Relaxed structures: Im-3m W(110) on C2/c Pd5B2(100)

12 cells of W(110) on 3 of Pd5B2(100), with [1-1-1] along [001]; the film is strained by +0.1% and −3.8% in the plane and +1.5% along its normal. The learned potential PET-MAD placed the film on the substrate, for up to three pairs of terminations. DFT then relaxed up to 6 Å on each side of the interface, with the rest of the substrate held and the rest of the film rigid, and the same atoms of each slab alone.

The interface (B24Pd60W72), relaxed in r2SCAN+rVV10:
156
Lattice="0 5.4769 0 -14.8881 0 0 0 0 38.4" pbc="T T F"
Pd -11.864 1.745 6.956
Pd -6.902 1.745 6.956
Pd -1.939 1.745 6.956
Pd -12.953 4.484 6.955
Pd -7.99 4.484 6.955
Pd -3.028 4.484 6.955
B -13.686 0.889 7.417
B -8.723 0.889 7.417
B -3.76 0.889 7.417
B -11.133 3.627 7.415
B -6.17 3.627 7.415
B -1.208 3.627 7.415
Pd -14.476 2.589 8.24
Pd -9.514 2.589 8.24
Pd -4.551 2.589 8.24
Pd -10.341 5.327 8.242
Pd -5.378 5.327 8.242
Pd -0.416 5.327 8.242
Pd -12.816 0.629 9.401
Pd -7.854 0.629 9.401
Pd -2.891 0.629 9.401
Pd -12.002 3.368 9.4
Pd -7.039 3.368 9.4
Pd -2.077 3.368 9.4
B -13.416 2.201 10.685
B -8.454 2.201 10.685
B -3.491 2.201 10.685
B -11.402 4.939 10.683
B -6.439 4.939 10.683
B -1.476 4.939 10.683
Pd -10.396 1.368 10.794
Pd -5.433 1.368 10.794
Pd -0.471 1.368 10.794
Pd -14.42 4.106 10.795
Pd -9.458 4.106 10.795
Pd -4.495 4.106 10.795
Pd -12.754 0.573 12.066
Pd -7.791 0.573 12.066
Pd -2.829 0.573 12.066
Pd -12.059 3.311 12.066
Pd -7.097 3.311 12.066
Pd -2.134 3.311 12.066
Pd -14.51 2.558 13.106
Pd -9.55 2.553 13.107
Pd -4.58 2.571 13.085
Pd -10.31 5.29 13.118
Pd -5.346 5.318 13.075
Pd -0.388 5.299 13.106
B -11.375 1.599 13.539
B -1.465 1.625 13.528
B -8.47 4.346 13.525
B -13.427 4.367 13.503
B -3.522 4.358 13.521
B -6.407 1.628 13.562
Pd -7.494 0.165 14.844
Pd -2.578 0.2 14.831
Pd -12.35 2.916 14.828
Pd -12.48 0.18 14.873
Pd -7.429 2.907 14.871
Pd -2.421 2.942 14.855
Pd -5.086 1.59 15.546
Pd -14.752 4.176 15.547
Pd -4.922 4.307 15.527
Pd -0.132 1.431 15.559
Pd -10.036 1.514 15.586
Pd -9.829 4.255 15.597
B -3.778 0.254 16.546
B -11.223 2.977 16.548
B -13.653 0.19 16.625
B -8.647 0.252 16.556
B -6.251 3.034 16.602
B -1.233 2.996 16.591
Pd -2.538 4.36 17.549
Pd -12.36 1.502 17.627
Pd -2.526 1.626 17.633
Pd -7.518 1.695 17.621
Pd -12.437 4.222 17.756
Pd -7.444 4.452 17.768
Pd -4.993 0.771 18.148
Pd -0.007 2.312 18.125
Pd -0.099 5.082 18.128
Pd -9.96 0.198 18.162
Pd -9.939 2.933 18.173
Pd -4.934 3.481 18.154
W -13.611 0.236 20.242
W -8.685 1.133 20.245
W -1.28 1.056 20.174
W -11.199 1.931 20.242
W -3.728 2.014 20.188
W -13.61 2.976 20.235
W -1.296 3.786 20.217
W -3.706 4.759 20.229
W -6.277 0.095 20.255
W -6.277 2.834 20.261
W -8.681 3.869 20.271
W -11.205 4.679 20.265
W -9.944 0.169 22.493
W -2.502 0.168 22.471
W -12.427 1.085 22.501
W -4.98 1.068 22.472
W -7.465 1.985 22.511
W -0.021 2.001 22.46
W -9.947 2.902 22.493
W -2.496 2.902 22.472
W -12.425 3.823 22.5
W -4.978 3.804 22.466
W -7.465 4.725 22.508
W -0.021 4.743 22.455
W -1.259 1.08 24.749
W -1.262 3.818 24.747
W -3.738 4.729 24.749
W -13.672 0.171 24.753
W -6.217 0.161 24.757
W -8.705 1.079 24.764
W -11.188 1.993 24.763
W -3.741 1.99 24.751
W -13.673 2.91 24.753
W -6.218 2.9 24.758
W -8.704 3.818 24.764
W -11.188 4.73 24.762
W -9.945 0.166 27.018
W -2.501 0.166 27.018
W -12.426 1.079 27.018
W -4.982 1.079 27.018
W -7.464 1.992 27.018
W -0.02 1.992 27.018
W -9.945 2.905 27.018
W -2.501 2.905 27.018
W -12.426 3.817 27.018
W -4.982 3.817 27.018
W -7.464 4.73 27.018
W -0.02 4.73 27.018
W -13.663 0.168 29.275
W -6.219 0.168 29.275
W -8.7 1.08 29.275
W -1.256 1.08 29.275
W -11.181 1.993 29.275
W -3.737 1.993 29.275
W -13.663 2.906 29.275
W -6.219 2.906 29.275
W -8.7 3.819 29.275
W -1.256 3.819 29.275
W -11.181 4.732 29.275
W -3.737 4.732 29.275
W -9.938 0.167 31.463
W -2.494 0.167 31.463
W -12.42 1.08 31.463
W -4.976 1.08 31.463
W -7.457 1.993 31.463
W -0.013 1.993 31.463
W -9.938 2.905 31.463
W -2.494 2.905 31.463
W -12.42 3.818 31.463
W -4.976 3.818 31.463
W -7.457 4.731 31.463
W -0.013 4.731 31.463

The strained slab of Im-3m W(110) alone (W72), relaxed in r2SCAN+rVV10:
72
Lattice="0 5.4769 0 -14.8881 0 0 0 0 25.6" pbc="T T F"
W -13.674 0.171 7.195
W -6.23 0.171 7.195
W -8.711 1.084 7.195
W -1.267 1.084 7.195
W -11.193 1.997 7.195
W -3.749 1.997 7.196
W -13.674 2.91 7.195
W -6.23 2.91 7.195
W -8.711 3.822 7.195
W -1.267 3.823 7.195
W -11.193 4.735 7.195
W -3.749 4.735 7.195
W -9.952 0.171 9.394
W -2.508 0.171 9.394
W -12.434 1.084 9.394
W -4.99 1.084 9.394
W -7.471 1.996 9.394
W -0.027 1.996 9.394
W -9.952 2.909 9.394
W -2.508 2.909 9.394
W -12.434 3.822 9.394
W -4.99 3.822 9.394
W -7.471 4.735 9.394
W -0.027 4.735 9.394
W -13.675 0.171 11.675
W -6.231 0.171 11.675
W -8.712 1.084 11.675
W -1.268 1.084 11.675
W -11.193 1.997 11.675
W -3.749 1.997 11.675
W -13.675 2.91 11.675
W -6.231 2.91 11.675
W -8.712 3.822 11.675
W -1.268 3.822 11.675
W -11.193 4.735 11.675
W -3.749 4.735 11.675
W -9.953 0.171 13.935
W -2.509 0.171 13.935
W -12.435 1.084 13.935
W -4.991 1.084 13.935
W -7.472 1.997 13.935
W -0.028 1.997 13.935
W -9.953 2.91 13.935
W -2.509 2.91 13.935
W -12.435 3.822 13.935
W -4.991 3.822 13.935
W -7.472 4.735 13.935
W -0.028 4.735 13.935
W -13.671 0.173 16.192
W -6.227 0.173 16.192
W -8.708 1.086 16.192
W -1.264 1.086 16.192
W -11.19 1.998 16.192
W -3.745 1.998 16.192
W -13.671 2.911 16.192
W -6.227 2.911 16.192
W -8.708 3.824 16.192
W -1.264 3.824 16.192
W -11.19 4.737 16.192
W -3.745 4.737 16.192
W -9.947 0.172 18.38
W -2.503 0.172 18.38
W -12.428 1.085 18.38
W -4.984 1.085 18.38
W -7.465 1.998 18.38
W -0.021 1.998 18.38
W -9.947 2.911 18.38
W -2.503 2.911 18.38
W -12.428 3.824 18.38
W -4.984 3.824 18.38
W -7.465 4.736 18.38
W -0.021 4.736 18.38

The interface (B24Pd60W72), relaxed in r2SCAN+rVV10:
156
Lattice="0 5.4769 0 -14.8881 0 0 0 0 38.4" pbc="T T F"
Pd -12.801 0.616 6.833
Pd -7.839 0.616 6.833
Pd -2.876 0.616 6.833
Pd -12.035 3.353 6.835
Pd -7.073 3.353 6.835
Pd -2.11 3.353 6.835
Pd -10.354 1.389 8.096
Pd -5.391 1.389 8.096
Pd -0.428 1.389 8.096
B -13.374 2.244 8.061
B -8.412 2.244 8.061
B -3.449 2.244 8.061
Pd -14.478 4.127 8.099
Pd -9.516 4.127 8.099
Pd -4.553 4.127 8.099
B -11.458 4.983 8.056
B -6.495 4.983 8.056
B -1.532 4.983 8.056
Pd -12.744 0.597 9.48
Pd -7.781 0.597 9.48
Pd -2.818 0.597 9.48
Pd -12.079 3.335 9.482
Pd -7.116 3.335 9.482
Pd -2.153 3.335 9.482
Pd -14.457 2.566 10.616
Pd -9.494 2.566 10.616
Pd -4.532 2.566 10.616
Pd -10.361 5.304 10.615
Pd -5.398 5.304 10.615
Pd -0.435 5.304 10.615
B -11.391 1.701 10.954
B -6.428 1.701 10.954
B -1.465 1.701 10.954
B -13.427 4.441 10.955
B -8.464 4.441 10.955
B -3.502 4.441 10.955
Pd -12.761 0.561 12.151
Pd -7.799 0.561 12.151
Pd -2.836 0.561 12.151
Pd -12.052 3.299 12.151
Pd -7.089 3.299 12.151
Pd -2.127 3.299 12.151
Pd -10.28 1.381 13.102
Pd -5.317 1.381 13.102
Pd -0.355 1.381 13.102
Pd -14.533 4.12 13.102
Pd -9.571 4.12 13.102
Pd -4.608 4.12 13.102
B -11.045 3.085 14.143
B -3.949 0.248 14.245
B -8.824 0.324 14.156
B -13.87 0.27 14.276
B -5.979 2.961 14.274
B -0.991 3.014 14.264
Pd -12.915 2.2 14.631
Pd -6.967 4.864 14.623
Pd -2.86 2.12 14.678
Pd -2.102 4.857 14.746
Pd -11.977 4.935 14.807
Pd -7.848 2.122 14.885
Pd -5.207 1.32 15.76
Pd -0.366 1.489 15.823
Pd -10.431 1.807 15.796
Pd -4.624 4.034 15.777
Pd -14.575 4.241 15.786
Pd -9.453 4.52 15.81
B -13.512 2.612 16.611
B -6.273 5.167 16.577
B -3.545 2.428 16.669
B -1.368 5.309 16.681
B -11.164 5.473 16.737
B -8.725 2.502 16.841
Pd -7.311 1.116 17.709
Pd -12.453 4.172 17.728
Pd -7.326 3.837 17.772
Pd -2.443 3.884 17.754
Pd -12.393 1.45 17.907
Pd -2.484 1.141 17.965
Pd -9.831 0.761 18.237
Pd -14.855 0.047 18.287
Pd -4.952 2.352 18.274
Pd -14.82 2.79 18.289
Pd -9.912 3.527 18.263
Pd -4.976 5.073 18.289
W -6.182 1.053 20.347
W -8.606 2.008 20.335
W -11.193 2.772 20.34
W -8.611 4.747 20.274
W -11.185 0.045 20.369
W -3.636 0.182 20.412
W -13.603 1.078 20.392
W -1.231 1.908 20.38
W -3.636 2.93 20.405
W -13.602 3.83 20.367
W -6.162 3.784 20.351
W -1.229 4.64 20.39
W -14.853 0.123 22.622
W -7.407 0.138 22.598
W -9.885 1.032 22.57
W -2.443 1.046 22.641
W -12.371 1.944 22.624
W -4.929 1.974 22.61
W -14.849 2.864 22.619
W -7.413 2.879 22.595
W -9.886 3.771 22.574
W -2.441 3.782 22.647
W -12.368 4.681 22.625
W -4.93 4.711 22.616
W -11.124 0.123 24.878
W -3.69 0.135 24.89
W -13.607 1.04 24.889
W -6.173 1.046 24.88
W -8.649 1.957 24.873
W -1.202 1.952 24.894
W -11.123 2.861 24.876
W -3.689 2.873 24.89
W -13.607 3.777 24.89
W -6.17 3.784 24.884
W -8.65 4.694 24.871
W -1.202 4.691 24.894
W -14.851 0.129 27.146
W -7.407 0.129 27.146
W -9.888 1.042 27.146
W -2.444 1.042 27.146
W -12.37 1.955 27.146
W -4.926 1.955 27.146
W -14.851 2.868 27.146
W -7.407 2.868 27.146
W -9.888 3.78 27.146
W -2.444 3.78 27.146
W -12.37 4.693 27.146
W -4.926 4.693 27.146
W -11.124 0.131 29.403
W -3.68 0.131 29.403
W -13.606 1.044 29.403
W -6.162 1.044 29.403
W -8.643 1.956 29.403
W -1.199 1.956 29.403
W -11.124 2.869 29.403
W -3.68 2.869 29.403
W -13.606 3.782 29.403
W -6.162 3.782 29.403
W -8.643 4.695 29.403
W -1.199 4.695 29.403
W -14.844 0.13 31.591
W -7.4 0.13 31.591
W -9.882 1.043 31.591
W -2.438 1.043 31.591
W -12.363 1.956 31.591
W -4.919 1.956 31.591
W -14.844 2.869 31.591
W -7.4 2.869 31.591
W -9.882 3.781 31.591
W -2.438 3.781 31.591
W -12.363 4.694 31.591
W -4.919 4.694 31.591

The interface (B24Pd60W72), relaxed in r2SCAN+rVV10:
156
Lattice="0 5.4769 0 -14.8881 0 0 0 0 38.4" pbc="T T F"
Pd -14.527 2.635 6.878
Pd -9.565 2.635 6.878
Pd -4.602 2.635 6.878
Pd -10.291 5.372 6.876
Pd -5.329 5.372 6.876
Pd -0.366 5.372 6.876
Pd -11.996 1.833 8.008
Pd -7.033 1.833 8.008
Pd -2.071 1.833 8.008
Pd -12.818 4.571 8.007
Pd -7.856 4.571 8.007
Pd -2.893 4.571 8.007
B -13.949 0.979 8.15
B -8.987 0.979 8.15
B -4.024 0.979 8.15
B -10.864 3.718 8.151
B -5.901 3.718 8.151
B -0.939 3.718 8.151
Pd -14.567 2.498 9.53
Pd -9.604 2.498 9.53
Pd -4.641 2.498 9.53
Pd -10.243 5.237 9.528
Pd -5.28 5.237 9.528
Pd -0.318 5.237 9.528
Pd -12.733 0.609 10.444
Pd -7.77 0.609 10.444
Pd -2.808 0.609 10.444
Pd -12.079 3.349 10.444
Pd -7.116 3.349 10.444
Pd -2.153 3.349 10.444
B -13.418 2.194 11.671
B -8.455 2.194 11.671
B -3.493 2.194 11.671
B -11.398 4.932 11.677
B -6.435 4.932 11.677
B -1.472 4.932 11.677
Pd -10.384 1.353 11.926
Pd -5.422 1.353 11.926
Pd -0.459 1.353 11.926
Pd -14.429 4.092 11.926
Pd -9.466 4.092 11.926
Pd -4.504 4.092 11.926
Pd -12.754 0.573 13.146
Pd -7.791 0.573 13.146
Pd -2.829 0.573 13.146
Pd -12.059 3.311 13.146
Pd -7.097 3.311 13.146
Pd -2.134 3.311 13.146
Pd -4.556 2.531 14.353
Pd -5.426 5.25 14.402
B -1.466 1.64 14.548
B -11.419 1.698 14.543
Pd -14.429 2.542 14.515
Pd -9.497 2.562 14.456
B -3.514 4.361 14.485
B -8.447 4.482 14.54
Pd -0.426 5.246 14.465
Pd -10.383 5.29 14.477
B -13.369 4.45 14.599
B -6.535 1.72 14.691
Pd -2.845 0.418 15.739
Pd -12.779 0.595 15.808
Pd -7.945 0.615 15.848
Pd -2.176 3.177 15.788
Pd -11.93 3.322 15.84
Pd -7.184 3.403 15.817
Pd -5.271 1.313 16.668
Pd -0.395 1.318 17.053
Pd -14.669 4.133 17.103
Pd -10.222 1.391 17.228
Pd -4.798 4.013 17.184
B -11.222 3.1 17.825
Pd -9.444 4.136 17.779
Pd -2.877 1.755 18.059
Pd -2.363 4.602 18.086
Pd -13.012 2.145 18.156
Pd -12.19 4.955 18.196
Pd -6.978 5.393 18.247
Pd -7.08 2.652 18.324
B -1.066 2.999 18.312
B -4.683 0.209 18.495
B -14.323 0.148 18.627
B -4.878 2.253 18.606
B -9.04 0.555 18.693
W -0.71 1.785 20.15
W -10.695 2.704 20.078
W -5.655 3.766 20.308
W -0.704 4.516 20.251
W -10.627 5.439 20.342
W -3.198 0.126 20.367
W -13.119 0.882 20.437
W -5.694 1.015 20.393
W -8.22 1.788 20.427
W -3.216 2.899 20.362
W -13.152 3.638 20.385
W -8.212 4.484 20.368
W -14.387 0.015 22.584
W -6.934 0.021 22.61
W -9.431 0.915 22.593
W -1.953 0.957 22.56
W -11.886 1.83 22.584
W -4.445 1.902 22.605
W -14.38 2.749 22.58
W -6.934 2.771 22.596
W -9.43 3.642 22.592
W -1.954 3.692 22.563
W -11.887 4.547 22.571
W -4.459 4.632 22.605
W -10.66 0.015 24.864
W -3.207 0.038 24.852
W -13.136 0.929 24.852
W -5.693 0.95 24.868
W -8.176 1.851 24.866
W -0.729 1.854 24.852
W -10.658 2.756 24.861
W -3.206 2.775 24.855
W -13.14 3.67 24.852
W -5.693 3.687 24.867
W -8.177 4.59 24.858
W -0.732 4.593 24.858
W -14.377 0.027 27.123
W -6.933 0.027 27.123
W -9.415 0.94 27.123
W -1.971 0.94 27.123
W -11.896 1.853 27.123
W -4.452 1.853 27.123
W -14.377 2.765 27.123
W -6.933 2.765 27.123
W -9.415 3.678 27.123
W -1.971 3.678 27.123
W -11.896 4.591 27.123
W -4.452 4.591 27.123
W -10.651 0.029 29.38
W -3.207 0.029 29.38
W -13.133 0.941 29.38
W -5.688 0.941 29.38
W -8.17 1.854 29.38
W -0.726 1.854 29.38
W -10.651 2.767 29.38
W -3.207 2.767 29.38
W -13.133 3.68 29.38
W -5.688 3.68 29.38
W -8.17 4.593 29.38
W -0.726 4.593 29.38
W -14.371 0.028 31.568
W -6.927 0.028 31.568
W -9.408 0.941 31.568
W -1.964 0.941 31.568
W -11.89 1.854 31.568
W -4.446 1.854 31.568
W -14.371 2.766 31.568
W -6.927 2.766 31.568
W -9.408 3.679 31.568
W -1.964 3.679 31.568
W -11.89 4.592 31.568
W -4.446 4.592 31.568
